Relaxed structures: I-42d CdGeAs2(101) on P63/mmc MoSe2(0001)

2 cells of CdGeAs2(101) on 8 of MoSe2(0001), with [010] along [1-100]; the film is strained by +3.9% and −3.8% in the plane and +0.5% along its normal. The learned potential PET-MAD placed the film on the substrate, for up to three pairs of terminations. DFT then relaxed up to 6 Å on each side of the interface, with the rest of the substrate held and the rest of the film rigid, and the same atoms of each slab alone.

The interface (40 As, 20 Cd, 20 Ge, 32 Mo and 64 Se atoms), relaxed in r2SCAN+rVV10:
176
Lattice="0 5.733 0 -13.2399 0 0 0 0 67.2" pbc="T T F"
Se -11.58 0.955 7.509
Se -8.27 0.955 7.509
Se -4.96 0.955 7.509
Se -1.65 0.955 7.509
Se -13.235 3.822 7.509
Se -9.925 3.822 7.509
Se -6.615 3.822 7.509
Se -3.305 3.822 7.509
Mo -13.237 1.91 9.164
Mo -9.927 1.91 9.164
Mo -6.617 1.91 9.164
Mo -3.307 1.91 9.164
Mo -11.582 4.777 9.164
Mo -8.272 4.777 9.164
Mo -4.962 4.777 9.164
Mo -1.652 4.777 9.164
Se -11.582 0.954 10.813
Se -8.272 0.954 10.813
Se -4.962 0.954 10.813
Se -1.653 0.954 10.813
Se -13.237 3.821 10.813
Se -9.928 3.821 10.813
Se -6.617 3.821 10.813
Se -3.307 3.821 10.813
Se -9.93 1.911 14.097
Se -6.62 1.911 14.097
Se -3.31 1.911 14.097
Se 0 1.911 14.097
Se -11.585 4.777 14.097
Se -8.275 4.777 14.097
Se -4.965 4.777 14.097
Se -1.655 4.777 14.097
Mo -11.585 0.956 15.757
Mo -8.275 0.956 15.757
Mo -4.965 0.956 15.757
Mo -1.655 0.956 15.757
Mo -9.93 3.822 15.757
Mo -6.62 3.822 15.757
Mo -3.31 3.822 15.757
Mo 0 3.822 15.757
Se -9.93 1.911 17.416
Se -6.62 1.911 17.416
Se -3.31 1.911 17.416
Se 0 1.911 17.416
Se -11.585 4.777 17.416
Se -8.275 4.777 17.416
Se -4.965 4.777 17.416
Se -1.655 4.777 17.416
Se -11.585 0.956 20.66
Se -8.275 0.956 20.66
Se -4.965 0.956 20.66
Se -1.655 0.956 20.66
Se -9.93 3.822 20.66
Se -6.62 3.822 20.66
Se -3.31 3.822 20.66
Se 0 3.822 20.66
Mo -9.93 1.911 22.32
Mo -6.62 1.911 22.32
Mo -3.31 1.911 22.32
Mo 0 1.911 22.32
Mo -11.585 4.777 22.32
Mo -8.275 4.777 22.32
Mo -4.965 4.777 22.32
Mo -1.655 4.777 22.32
Se -11.585 0.956 23.979
Se -8.275 0.956 23.979
Se -4.965 0.956 23.979
Se -1.655 0.956 23.979
Se -9.93 3.822 23.979
Se -6.62 3.822 23.979
Se -3.31 3.822 23.979
Se 0 3.822 23.979
Se -13.212 1.927 27.185
Se -9.899 1.921 27.219
Se -6.619 1.921 27.224
Se -3.314 1.925 27.188
Se -11.555 4.779 27.214
Se -8.26 4.783 27.236
Se -4.971 4.783 27.212
Se -1.645 4.789 27.191
Mo -1.642 0.989 28.83
Mo -11.564 0.967 28.853
Mo -8.261 0.961 28.891
Mo -4.955 0.963 28.862
Mo -13.227 3.83 28.854
Mo -9.911 3.82 28.888
Mo -6.608 3.826 28.891
Mo -3.308 3.83 28.851
Se -13.22 1.916 30.5
Se -9.923 1.91 30.545
Se -6.597 1.912 30.545
Se -3.298 1.921 30.509
Se -11.585 4.79 30.521
Se -4.939 4.79 30.532
Se -1.654 4.82 30.472
Se -8.259 4.781 30.551
As -1.437 3.144 33.136
Cd -12.976 5.006 33.324
Cd -3.324 4.648 34.171
As -5.63 3.386 34.457
As -11.779 1.074 34.668
Ge -0.672 2.199 35.211
As -9.422 3.721 35.408
Ge -7.266 4.745 35.607
As -2.704 0.875 35.785
Ge -4.682 2.164 36.385
Ge -11.271 5.1 36.381
As -6.681 0.847 36.975
As -13.231 3.716 36.991
Cd -8.814 2.319 37.638
Cd -2.113 5.036 37.791
As -10.711 0.636 38.391
As -4.136 3.474 38.382
Cd -12.744 2.196 39.043
Cd -6.124 5.062 39.043
As -1.575 0.782 39.876
As -8.195 3.648 39.876
Ge -3.526 2.193 40.377
Ge -10.146 5.06 40.377
As -5.518 0.911 41.05
As -12.138 3.777 41.05
Ge -7.527 2.191 41.704
Ge -0.907 5.057 41.704
As -9.481 0.793 42.203
As -2.861 3.66 42.203
Cd -11.567 2.178 43.05
Cd -4.947 5.044 43.05
As -0.373 0.637 43.692
As -6.993 3.503 43.692
Cd -2.399 2.196 44.339
Cd -9.019 5.062 44.339
As -4.471 0.782 45.172
As -11.091 3.648 45.172
Ge -6.421 2.193 45.673
Ge -13.041 5.06 45.673
As -8.413 0.911 46.345
As -1.793 3.777 46.345
Ge -10.423 2.191 46.999
Ge -3.803 5.057 46.999
As -12.376 0.793 47.499
As -5.757 3.66 47.499
Cd -1.223 2.178 48.345
Cd -7.842 5.044 48.345
As -3.268 0.637 48.987
As -9.888 3.503 48.987
Cd -5.295 2.196 49.634
Cd -11.915 5.062 49.634
As -7.366 0.782 50.467
As -0.746 3.648 50.467
Ge -9.316 2.193 50.968
Ge -2.696 5.06 50.968
As -11.308 0.911 51.64
As -4.688 3.777 51.64
Ge -0.078 2.191 52.294
Ge -6.698 5.057 52.294
As -2.032 0.793 52.794
As -8.652 3.66 52.794
Cd -4.118 2.178 53.64
Cd -10.738 5.044 53.64
As -6.124 0.613 54.294
As -12.76 3.5 54.277
Cd -8.165 2.169 54.888
Cd -1.414 5.186 55.018
As -10.258 0.821 55.72
As -3.55 3.722 55.669
Ge -12.214 2.243 56.299
Ge -5.56 5.014 56.29
As -7.558 3.745 56.894
Ge -2.987 1.879 57.041
As -0.836 0.864 57.248
Ge -9.558 5.096 57.57
As -11.675 3.907 58.059
As -4.626 0.535 58.193
Cd -6.974 1.726 58.478
Cd -10.339 2.131 59.27
As -8.774 0.23 59.712

The strained slab of I-42d CdGeAs2(101) alone (40 As, 20 Cd and 20 Ge atoms), relaxed in r2SCAN+rVV10:
80
Lattice="0 5.733 0 -13.2399 0 0 0 0 40.32" pbc="T T F"
As -1.453 3.087 6.776
Cd -13.127 4.99 7.222
Cd -3.254 4.579 8.012
As -5.606 3.39 8.32
As -11.812 1.042 8.446
Ge -0.695 2.224 8.928
As -9.413 3.731 9.263
Ge -7.249 4.735 9.476
As -2.685 0.872 9.588
Ge -4.667 2.148 10.221
Ge -11.29 5.101 10.199
As -6.681 0.859 10.814
As -13.238 3.683 10.772
Cd -8.828 2.311 11.474
Cd -2.087 5.038 11.602
As -10.726 0.632 12.213
As -4.124 3.479 12.205
Cd -12.751 2.192 12.864
Cd -6.131 5.059 12.864
As -1.582 0.778 13.696
As -8.202 3.645 13.696
Ge -3.533 2.19 14.198
Ge -10.153 5.056 14.198
As -5.525 0.907 14.87
As -12.145 3.774 14.87
Ge -7.534 2.187 15.524
Ge -0.914 5.053 15.524
As -9.488 0.789 16.023
As -2.868 3.656 16.023
Cd -11.574 2.174 16.87
Cd -4.954 5.04 16.87
As -0.38 0.633 17.512
As -7 3.5 17.512
Cd -2.406 2.192 18.159
Cd -9.026 5.059 18.159
As -4.478 0.778 18.992
As -11.098 3.645 18.992
Ge -6.428 2.19 19.493
Ge -13.048 5.056 19.493
As -8.42 0.907 20.165
As -1.8 3.774 20.165
Ge -10.43 2.187 20.819
Ge -3.81 5.053 20.819
As -12.383 0.789 21.319
As -5.764 3.656 21.319
Cd -1.23 2.174 22.165
Cd -7.849 5.04 22.165
As -3.275 0.633 22.807
As -9.895 3.5 22.807
Cd -5.302 2.192 23.454
Cd -11.922 5.059 23.454
As -7.373 0.778 24.287
As -0.753 3.645 24.287
Ge -9.323 2.19 24.788
Ge -2.704 5.056 24.788
As -11.315 0.907 25.46
As -4.695 3.774 25.46
Ge -0.085 2.187 26.114
Ge -6.705 5.053 26.114
As -2.039 0.789 26.614
As -8.659 3.656 26.614
Cd -4.125 2.174 27.46
Cd -10.745 5.04 27.46
As -6.131 0.609 28.114
As -12.767 3.497 28.097
Cd -8.172 2.166 28.708
Cd -1.421 5.183 28.838
As -10.265 0.817 29.54
As -3.557 3.719 29.489
Ge -12.221 2.239 30.119
Ge -5.567 5.01 30.11
As -7.565 3.741 30.714
Ge -2.994 1.875 30.861
As -0.843 0.861 31.068
Ge -9.565 5.092 31.39
As -11.682 3.904 31.879
As -4.633 0.531 32.013
Cd -6.981 1.722 32.298
Cd -10.346 2.127 33.091
As -8.78 0.226 33.532
